Relaxed surfaces of Ba3Ti3O8 (Cmcm)

Miller indices refer to the conventional cell with roughly a = 5.7 Å, b = 9.9 Å, c = 13.9 Å. A slab's termination, or an adsorbate's site, needn't be the most stable one. Unless it was free, the lattice is the bulk crystal's, which may come from another functional.

A (001) slab with O added as an adsorbate (12 Ba, 33 O and 12 Ti atoms, net moment 3.8 μB), relaxed in RPBE with the first 43 atoms held:
57
Lattice="5.8247 0 0 0 10.158 0 0 0 30.1375" pbc="T T F"
O 5.432 3.854 6.499
O 3.039 7.646 6.564
Ba 3.106 5.151 6.672
Ti 5.805 3.45 8.195
Ti 2.951 8.338 8.208
O 1.568 4.263 8.752
O 0.002 1.729 8.944
O 1.474 9.256 8.913
O 4.391 9.264 8.947
Ba 2.904 1.554 9.113
O 4.412 4.305 9.069
Ba 0.045 6.806 9.214
O 2.94 6.752 9.185
Ti 0.008 10.115 10.146
Ti 2.928 5.05 10.365
O 1.474 0.757 11.347
O 2.87 3.323 11.32
O 4.347 0.773 11.353
O 1.402 5.787 11.417
O 0.005 8.398 11.357
O 4.344 5.823 11.498
Ba 5.81 3.293 11.679
Ba 2.919 8.4 11.666
Ti 2.91 1.668 12.38
Ti 5.819 6.779 12.485
O 1.575 2.322 13.802
O 4.23 2.359 13.776
O 1.338 7.401 13.835
Ba 0.004 10.131 13.754
Ba 2.908 5.052 13.883
O 4.507 7.438 13.861
Ti 2.918 1.7 15.152
Ti 0.003 6.747 15.257
Ba 5.818 3.321 15.971
Ba 2.927 8.372 15.958
O 4.393 0.744 16.139
O 1.51 0.708 16.22
O 2.907 3.319 16.28
O 1.439 5.836 16.291
O 4.39 5.852 16.285
O 0.042 8.402 16.318
Ti 5.809 10.129 17.272
Ti 2.904 5.036 17.491
O 5.72 1.746 18.326
O 4.138 9.401 18.339
O 2.841 6.746 18.54
Ba 2.829 1.507 18.625
O 1.436 4.18 18.594
O 4.281 4.22 18.64
Ba 0.114 6.744 18.633
O 1.048 9.403 18.586
Ti 5.774 3.291 19.331
Ti 3.312 8.426 19.676
O 4.726 7.873 20.6
O 2.678 9.754 20.761
O 0.015 2.649 20.955
Ba 0.155 0.005 21.062

A (001) slab with Cl added as an adsorbate (12 Ba, 1 Cl, 32 O and 12 Ti atoms, net moment 5 μB), relaxed in RPBE with the first 43 atoms held:
57
Lattice="5.8247 0 0 0 10.158 0 0 0 30.1375" pbc="T T F"
O 5.432 3.854 6.499
O 3.039 7.646 6.564
Ba 3.106 5.151 6.672
Ti 5.805 3.45 8.195
Ti 2.951 8.338 8.208
O 1.568 4.263 8.752
O 0.002 1.729 8.944
O 1.474 9.256 8.913
O 4.391 9.264 8.947
Ba 2.904 1.554 9.113
O 4.412 4.305 9.069
Ba 0.045 6.806 9.214
O 2.94 6.752 9.185
Ti 0.008 10.115 10.146
Ti 2.928 5.05 10.365
O 1.474 0.757 11.347
O 2.87 3.323 11.32
O 4.347 0.773 11.353
O 1.402 5.787 11.417
O 0.005 8.398 11.357
O 4.344 5.823 11.498
Ba 5.81 3.293 11.679
Ba 2.919 8.4 11.666
Ti 2.91 1.668 12.38
Ti 5.819 6.779 12.485
O 1.575 2.322 13.802
O 4.23 2.359 13.776
O 1.338 7.401 13.835
Ba 0.004 10.131 13.754
Ba 2.908 5.052 13.883
O 4.507 7.438 13.861
Ti 2.918 1.7 15.152
Ti 0.003 6.747 15.257
Ba 5.818 3.321 15.971
Ba 2.927 8.372 15.958
O 4.393 0.744 16.139
O 1.51 0.708 16.22
O 2.907 3.319 16.28
O 1.439 5.836 16.291
O 4.39 5.852 16.285
O 0.042 8.402 16.318
Ti 5.809 10.129 17.272
Ti 2.904 5.036 17.491
O 5.774 1.645 18.444
O 4.319 9.249 18.442
Ba 2.902 1.652 18.54
O 1.47 4.138 18.615
O 4.339 4.167 18.643
Ba 5.802 6.687 18.623
O 2.923 6.763 18.59
O 1.401 9.362 18.65
Ti 5.816 3.266 19.38
Ti 2.862 8.581 19.454
O 3.224 9.65 20.856
O 0.013 2.656 21.022
Ba 5.724 0.088 21.117
Cl 1.032 7.379 21.381

A (001) slab with Cl added as an adsorbate (12 Ba, 1 Cl, 32 O and 12 Ti atoms, net moment 5 μB), relaxed in RPBE with the first 43 atoms held:
57
Lattice="5.8247 0 0 0 10.158 0 0 0 30.1375" pbc="T T F"
O 5.432 3.854 6.499
O 3.039 7.646 6.564
Ba 3.106 5.151 6.672
Ti 5.805 3.45 8.195
Ti 2.951 8.338 8.208
O 1.568 4.263 8.752
O 0.002 1.729 8.944
O 1.474 9.256 8.913
O 4.391 9.264 8.947
Ba 2.904 1.554 9.113
O 4.412 4.305 9.069
Ba 0.045 6.806 9.214
O 2.94 6.752 9.185
Ti 0.008 10.115 10.146
Ti 2.928 5.05 10.365
O 1.474 0.757 11.347
O 2.87 3.323 11.32
O 4.347 0.773 11.353
O 1.402 5.787 11.417
O 0.005 8.398 11.357
O 4.344 5.823 11.498
Ba 5.81 3.293 11.679
Ba 2.919 8.4 11.666
Ti 2.91 1.668 12.38
Ti 5.819 6.779 12.485
O 1.575 2.322 13.802
O 4.23 2.359 13.776
O 1.338 7.401 13.835
Ba 0.004 10.131 13.754
Ba 2.908 5.052 13.883
O 4.507 7.438 13.861
Ti 2.918 1.7 15.152
Ti 0.003 6.747 15.257
Ba 5.818 3.321 15.971
Ba 2.927 8.372 15.958
O 4.393 0.744 16.139
O 1.51 0.708 16.22
O 2.907 3.319 16.28
O 1.439 5.836 16.291
O 4.39 5.852 16.285
O 0.042 8.402 16.318
Ti 5.809 10.129 17.272
Ti 2.904 5.036 17.491
O 0.006 1.629 18.47
O 4.316 9.353 18.517
Ba 2.895 1.656 18.551
O 4.333 4.136 18.62
O 1.463 4.152 18.629
Ba 0.016 6.687 18.612
O 2.88 6.749 18.582
O 1.391 9.211 18.575
Ti 5.813 3.267 19.382
Ti 2.935 8.595 19.466
O 2.693 9.753 20.831
O 0.007 2.677 21.029
Ba 0.13 0.114 21.085
Cl 4.759 7.417 21.35

A (001) slab with Cl added as an adsorbate (12 Ba, 1 Cl, 32 O and 12 Ti atoms, net moment 5.1 μB), relaxed in RPBE with the first 43 atoms held:
57
Lattice="5.8247 0 0 0 10.158 0 0 0 30.1375" pbc="T T F"
O 5.432 3.854 6.499
O 3.039 7.646 6.564
Ba 3.106 5.151 6.672
Ti 5.805 3.45 8.195
Ti 2.951 8.338 8.208
O 1.568 4.263 8.752
O 0.002 1.729 8.944
O 1.474 9.256 8.913
O 4.391 9.264 8.947
Ba 2.904 1.554 9.113
O 4.412 4.305 9.069
Ba 0.045 6.806 9.214
O 2.94 6.752 9.185
Ti 0.008 10.115 10.146
Ti 2.928 5.05 10.365
O 1.474 0.757 11.347
O 2.87 3.323 11.32
O 4.347 0.773 11.353
O 1.402 5.787 11.417
O 0.005 8.398 11.357
O 4.344 5.823 11.498
Ba 5.81 3.293 11.679
Ba 2.919 8.4 11.666
Ti 2.91 1.668 12.38
Ti 5.819 6.779 12.485
O 1.575 2.322 13.802
O 4.23 2.359 13.776
O 1.338 7.401 13.835
Ba 0.004 10.131 13.754
Ba 2.908 5.052 13.883
O 4.507 7.438 13.861
Ti 2.918 1.7 15.152
Ti 0.003 6.747 15.257
Ba 5.818 3.321 15.971
Ba 2.927 8.372 15.958
O 4.393 0.744 16.139
O 1.51 0.708 16.22
O 2.907 3.319 16.28
O 1.439 5.836 16.291
O 4.39 5.852 16.285
O 0.042 8.402 16.318
Ti 5.809 10.129 17.272
Ti 2.904 5.036 17.491
O 0.011 1.674 18.41
O 4.272 9.413 18.397
O 2.914 6.801 18.473
Ba 2.867 1.671 18.599
O 4.321 4.207 18.611
O 1.466 4.238 18.66
Ba 0.031 6.748 18.732
O 1.377 9.225 19.115
Ti 5.795 3.295 19.353
Ti 3.092 8.405 19.419
O 4.108 8.096 20.818
O 5.71 2.778 20.991
Ba 5.711 0.146 21.256
Cl 2.798 0.952 21.742

A (001) slab (12 Ba, 32 O and 12 Ti atoms, net moment 5.9 μB), relaxed in RPBE with the first 43 atoms held:
56
Lattice="5.8247 0 0 0 10.158 0 0 0 30.1375" pbc="T T F"
O 5.432 3.854 6.499
O 3.039 7.646 6.564
Ba 3.106 5.151 6.672
Ti 5.805 3.45 8.195
Ti 2.951 8.338 8.208
O 1.568 4.263 8.752
O 0.002 1.729 8.944
O 1.474 9.256 8.913
O 4.391 9.264 8.947
Ba 2.904 1.554 9.113
O 4.412 4.305 9.069
Ba 0.045 6.806 9.214
O 2.94 6.752 9.185
Ti 0.008 10.115 10.146
Ti 2.928 5.05 10.365
O 1.474 0.757 11.347
O 2.87 3.323 11.32
O 4.347 0.773 11.353
O 1.402 5.787 11.417
O 0.005 8.398 11.357
O 4.344 5.823 11.498
Ba 5.81 3.293 11.679
Ba 2.919 8.4 11.666
Ti 2.91 1.668 12.38
Ti 5.819 6.779 12.485
O 1.575 2.322 13.802
O 4.23 2.359 13.776
O 1.338 7.401 13.835
Ba 0.004 10.131 13.754
Ba 2.908 5.052 13.883
O 4.507 7.438 13.861
Ti 2.918 1.7 15.152
Ti 0.003 6.747 15.257
Ba 5.818 3.321 15.971
Ba 2.927 8.372 15.958
O 4.393 0.744 16.139
O 1.51 0.708 16.22
O 2.907 3.319 16.28
O 1.439 5.836 16.291
O 4.39 5.852 16.285
O 0.042 8.402 16.318
Ti 5.809 10.129 17.272
Ti 2.904 5.036 17.491
Ba 2.867 1.728 18.422
O 5.799 1.674 18.453
Ba 0.009 6.635 18.523
O 4.325 9.386 18.57
O 1.439 4.179 18.726
O 4.347 4.186 18.69
O 2.909 6.811 18.691
O 1.343 9.343 18.88
Ti 5.786 3.26 19.429
Ti 2.93 8.532 19.442
Ba 5.63 0.075 20.963
O 5.695 2.57 21.074
O 3.298 8.941 21.138
